Relaxed structures: Pnma Cs2S(100) on P63mc ZnO(11-20)

1 cell of Cs2S(100) on 2 of ZnO(11-20), with [010] along [1-100]; the film is strained by +4.6% and −0.1% in the plane and −2.8% along its normal. The learned potential PET-MAD placed the film on the substrate, for up to three pairs of terminations. DFT then relaxed up to 6 Å on each side of the interface, with the rest of the substrate held and the rest of the film rigid, and the same atoms of each slab alone.

The interface (20 Cs, 56 O, 10 S and 56 Zn atoms), relaxed in r2SCAN+rVV10:
142
Lattice="0 5.5981 0 -10.4037 0 0 0 0 56" pbc="T T F"
O -7.161 0.98 6.654
O -1.96 0.98 6.654
O -9.762 4.628 6.657
O -4.56 4.628 6.657
Zn -5.339 0.711 6.9
Zn -0.137 0.711 6.9
Zn -7.939 4.895 6.902
Zn -2.737 4.895 6.902
Zn -7.803 1.911 8.225
Zn -2.601 1.911 8.225
Zn -5.202 3.692 8.223
Zn 0 3.692 8.223
O -9.773 1.843 8.276
O -4.571 1.843 8.276
O -7.171 3.761 8.275
O -1.97 3.761 8.275
O -7.186 0.95 9.872
Zn -5.211 0.916 9.906
O -1.984 0.95 9.872
Zn -0.009 0.916 9.906
O -9.786 4.651 9.873
Zn -7.811 4.683 9.908
O -4.584 4.651 9.873
Zn -2.61 4.683 9.908
O -9.776 1.866 11.495
Zn -7.801 1.866 11.495
O -4.574 1.866 11.495
Zn -2.599 1.866 11.495
Zn -10.402 3.732 11.495
O -7.175 3.732 11.495
Zn -5.2 3.732 11.495
O -1.974 3.732 11.495
Zn -10.402 0.933 13.111
O -7.175 0.933 13.111
Zn -5.2 0.933 13.111
O -1.974 0.933 13.111
O -9.776 4.665 13.111
Zn -7.801 4.665 13.111
O -4.574 4.665 13.111
Zn -2.599 4.665 13.111
O -9.776 1.866 14.727
Zn -7.801 1.866 14.727
O -4.574 1.866 14.727
Zn -2.599 1.866 14.727
Zn -10.402 3.732 14.727
O -7.175 3.732 14.727
Zn -5.2 3.732 14.727
O -1.974 3.732 14.727
Zn -10.402 0.933 16.343
O -7.175 0.933 16.343
Zn -5.2 0.933 16.343
O -1.974 0.933 16.343
O -9.776 4.665 16.343
Zn -7.801 4.665 16.343
O -4.574 4.665 16.343
Zn -2.599 4.665 16.343
O -9.776 1.866 17.959
Zn -7.801 1.866 17.959
O -4.574 1.866 17.959
Zn -2.599 1.866 17.959
Zn -10.402 3.732 17.959
O -7.175 3.732 17.959
Zn -5.2 3.732 17.959
O -1.974 3.732 17.959
Zn -10.402 0.933 19.575
O -7.175 0.933 19.575
Zn -5.2 0.933 19.575
O -1.974 0.933 19.575
O -9.776 4.665 19.575
Zn -7.801 4.665 19.575
O -4.574 4.665 19.575
Zn -2.599 4.665 19.575
O -9.776 1.866 21.191
Zn -7.801 1.866 21.191
O -4.574 1.866 21.191
Zn -2.599 1.866 21.191
Zn -10.402 3.732 21.191
O -7.175 3.732 21.191
Zn -5.2 3.732 21.191
O -1.974 3.732 21.191
O -7.168 0.915 22.783
Zn -5.186 0.933 22.82
O -1.973 0.939 22.799
Zn -0.001 0.925 22.806
O -9.768 4.662 22.807
Zn -7.79 4.651 22.812
O -4.592 4.66 22.804
Zn -2.626 4.676 22.79
Zn -7.834 1.851 24.341
Zn -2.623 1.939 24.343
O -4.591 1.886 24.429
Zn -10.382 3.722 24.409
O -7.215 3.71 24.437
O -1.95 3.788 24.408
O -9.809 1.831 24.454
Zn -5.221 3.751 24.477
Zn -2.693 4.823 25.946
O -7.225 0.914 25.987
O -2.034 1.075 26.035
O -4.594 4.713 25.998
Zn -0.079 0.841 26.073
Zn -5.248 0.911 26.059
O -9.759 4.616 26.084
Zn -7.722 4.637 26.108
Zn -8.062 2.107 27.199
Zn -3.003 2.314 27.207
Zn -0.248 3.459 27.38
O -2.045 3.871 27.561
O -9.842 1.791 27.667
O -4.695 1.785 27.721
O -7.262 3.704 27.749
Zn -5.913 2.793 28.781
Cs -3.69 5.246 29.448
Cs -8.516 5.486 29.828
S -6.089 2.646 30.962
S -0.933 5.25 31.445
Cs -2.669 2.473 31.942
Cs -9.205 2.598 32.848
Cs -5.436 5.363 33.295
Cs -1.241 5.344 34.709
S -8.335 5.347 35.177
S -3.134 2.549 35.356
Cs -6.458 2.547 36.064
Cs -0.197 2.54 37.143
Cs -3.872 5.339 37.507
Cs -8.014 5.326 38.586
S -0.934 5.33 39.293
S -6.136 2.529 39.474
Cs -2.811 2.529 40.177
Cs -9.073 2.542 41.254
Cs -5.396 5.337 41.624
Cs -1.256 5.348 42.701
S -8.335 5.347 43.405
S -3.134 2.549 43.584
Cs -6.452 2.546 44.202
Cs -0.274 2.55 45.46
Cs -3.901 5.345 45.917
Cs -7.92 5.349 46.788
S -6.233 2.551 47.61
S -0.905 5.342 47.84
Cs -3.141 2.54 48.831
Cs -9.328 2.557 49.242

The strained slab of Pnma Cs2S(100) alone (20 Cs and 10 S atoms), relaxed in r2SCAN+rVV10:
30
Lattice="0 5.5981 0 -10.4037 0 0 0 0 33.6" pbc="T T F"
Cs -4.06 5.318 7.011
Cs -8.26 5.319 7.466
S -6.04 2.521 8.338
S -0.986 5.319 8.594
Cs -2.663 2.521 9.4
Cs -9.05 2.523 10.297
Cs -5.396 5.324 10.764
Cs -1.199 5.321 11.974
S -8.285 5.323 12.6
S -3.084 2.525 12.779
Cs -6.408 2.523 13.487
Cs -0.146 2.516 14.566
Cs -3.822 5.315 14.93
Cs -7.963 5.302 16.008
S -0.884 5.306 16.715
S -6.086 2.505 16.896
Cs -2.761 2.505 17.599
Cs -9.023 2.518 18.677
Cs -5.346 5.313 19.046
Cs -1.205 5.324 20.123
S -8.285 5.323 20.828
S -3.084 2.525 21.007
Cs -6.402 2.522 21.624
Cs -0.224 2.526 22.882
Cs -3.851 5.321 23.339
Cs -7.869 5.325 24.21
S -6.183 2.527 25.032
S -0.855 5.319 25.262
Cs -3.091 2.517 26.253
Cs -9.277 2.533 26.664

The interface (20 Cs, 56 O, 10 S and 56 Zn atoms), relaxed in r2SCAN+rVV10:
142
Lattice="0 5.5981 0 -10.4037 0 0 0 0 56" pbc="T T F"
O -7.161 0.98 6.619
O -1.96 0.98 6.619
O -9.762 4.628 6.621
O -4.56 4.628 6.621
Zn -5.339 0.711 6.864
Zn -0.137 0.711 6.864
Zn -7.939 4.895 6.866
Zn -2.737 4.895 6.866
O -9.773 1.843 8.24
O -4.571 1.843 8.24
Zn -7.803 1.911 8.189
Zn -2.601 1.911 8.189
Zn -5.202 3.692 8.188
Zn 0 3.692 8.188
O -7.171 3.761 8.239
O -1.97 3.761 8.239
O -7.186 0.95 9.837
O -1.984 0.95 9.837
O -9.786 4.651 9.837
O -4.584 4.651 9.837
Zn -5.211 0.916 9.87
Zn -0.009 0.916 9.87
Zn -7.811 4.683 9.872
Zn -2.61 4.683 9.872
O -9.776 1.866 11.459
Zn -7.801 1.866 11.459
O -4.574 1.866 11.459
Zn -2.599 1.866 11.459
Zn -10.402 3.732 11.459
O -7.175 3.732 11.459
Zn -5.2 3.732 11.459
O -1.974 3.732 11.459
Zn -10.402 0.933 13.075
O -7.175 0.933 13.075
Zn -5.2 0.933 13.075
O -1.974 0.933 13.075
O -9.776 4.665 13.075
Zn -7.801 4.665 13.075
O -4.574 4.665 13.075
Zn -2.599 4.665 13.075
O -9.776 1.866 14.691
Zn -7.801 1.866 14.691
O -4.574 1.866 14.691
Zn -2.599 1.866 14.691
Zn -10.402 3.732 14.691
O -7.175 3.732 14.691
Zn -5.2 3.732 14.691
O -1.974 3.732 14.691
Zn -10.402 0.933 16.307
O -7.175 0.933 16.307
Zn -5.2 0.933 16.307
O -1.974 0.933 16.307
O -9.776 4.665 16.307
Zn -7.801 4.665 16.307
O -4.574 4.665 16.307
Zn -2.599 4.665 16.307
O -9.776 1.866 17.923
Zn -7.801 1.866 17.923
O -4.574 1.866 17.923
Zn -2.599 1.866 17.923
Zn -10.402 3.732 17.923
O -7.175 3.732 17.923
Zn -5.2 3.732 17.923
O -1.974 3.732 17.923
Zn -10.402 0.933 19.539
O -7.175 0.933 19.539
Zn -5.2 0.933 19.539
O -1.974 0.933 19.539
O -9.776 4.665 19.539
Zn -7.801 4.665 19.539
O -4.574 4.665 19.539
Zn -2.599 4.665 19.539
O -9.776 1.866 21.155
Zn -7.801 1.866 21.155
O -4.574 1.866 21.155
Zn -2.599 1.866 21.155
Zn -10.402 3.732 21.155
O -7.175 3.732 21.155
Zn -5.2 3.732 21.155
O -1.974 3.732 21.155
O -4.56 4.684 22.735
O -7.166 0.92 22.752
Zn -5.187 0.942 22.768
Zn -0.026 0.937 22.77
O -1.995 0.975 22.821
O -9.782 4.671 22.766
Zn -7.81 4.665 22.757
Zn -2.584 4.693 22.76
Zn -7.83 1.851 24.325
Zn -5.228 3.713 24.267
Zn -0.007 3.688 24.328
O -9.805 1.811 24.432
O -4.582 1.866 24.388
O -7.202 3.717 24.373
O -1.972 3.779 24.381
Zn -2.6 1.909 24.485
O -7.159 0.907 25.942
O -4.575 4.641 25.898
Zn -0.097 0.801 26.04
Zn -5.165 0.884 26.013
O -9.799 4.572 26.006
Zn -7.834 4.68 26.012
Zn -2.6 4.765 25.99
O -2.033 1.052 26.168
Zn -5.346 3.38 27.084
Zn -7.996 2.056 27.232
Zn -0.283 3.331 27.242
O -7.142 3.696 27.549
O -9.778 1.736 27.625
O -4.584 1.775 27.631
O -2.023 3.849 27.564
Zn -2.653 2.023 28.018
Cs -3.997 4.918 29.503
Cs -10.25 5.174 29.983
S -2.299 1.972 30.285
Cs -6.274 2.183 30.309
S -7.326 5.004 31.599
Cs -4.534 5.057 33.261
Cs -8.487 2.236 33.4
Cs -1.912 2.233 33.919
S -5.399 2.24 35.013
S -0.196 5.04 35.192
Cs -7.276 5.038 35.9
Cs -3.134 5.031 36.979
Cs -9.862 2.232 37.343
Cs -5.721 2.219 38.422
S -2.396 2.223 39.129
S -7.598 5.02 39.309
Cs -0.519 5.02 40.013
Cs -4.661 5.033 41.09
Cs -8.338 2.23 41.459
Cs -2.075 2.241 42.537
S -5.399 2.24 43.241
S -0.196 5.04 43.42
Cs -7.294 5.035 44.216
Cs -3.095 5.041 45.16
Cs -9.792 2.235 45.503
Cs -5.55 2.239 46.805
S -2.224 2.245 47.217
S -7.91 5.04 47.656
Cs -1.084 5.044 48.58
Cs -8.562 2.25 49.363

The strained slab of Pnma Cs2S(100) alone (20 Cs and 10 S atoms), relaxed in r2SCAN+rVV10:
30
Lattice="0 5.5981 0 -10.4037 0 0 0 0 33.6" pbc="T T F"
Cs -3.46 5.038 6.759
Cs -6.227 2.239 7.471
S -2.688 2.238 8.345
S -7.387 5.039 8.74
Cs -0.343 5.033 9.17
Cs -4.578 5.036 10.537
Cs -8.297 2.239 10.812
Cs -2.083 2.238 11.781
S -5.402 2.238 12.55
S -0.2 5.038 12.729
Cs -7.279 5.037 13.437
Cs -3.137 5.03 14.516
Cs -9.866 2.23 14.88
Cs -5.724 2.218 15.959
S -2.4 2.222 16.666
S -7.601 5.018 16.846
Cs -0.522 5.018 17.55
Cs -4.664 5.031 18.627
Cs -8.341 2.228 18.996
Cs -2.078 2.24 20.074
S -5.402 2.238 20.778
S -0.2 5.038 20.957
Cs -7.297 5.034 21.753
Cs -3.098 5.04 22.698
Cs -9.795 2.234 23.04
Cs -5.554 2.238 24.342
S -2.228 2.244 24.754
S -7.913 5.039 25.193
Cs -1.087 5.043 26.117
Cs -8.566 2.249 26.9
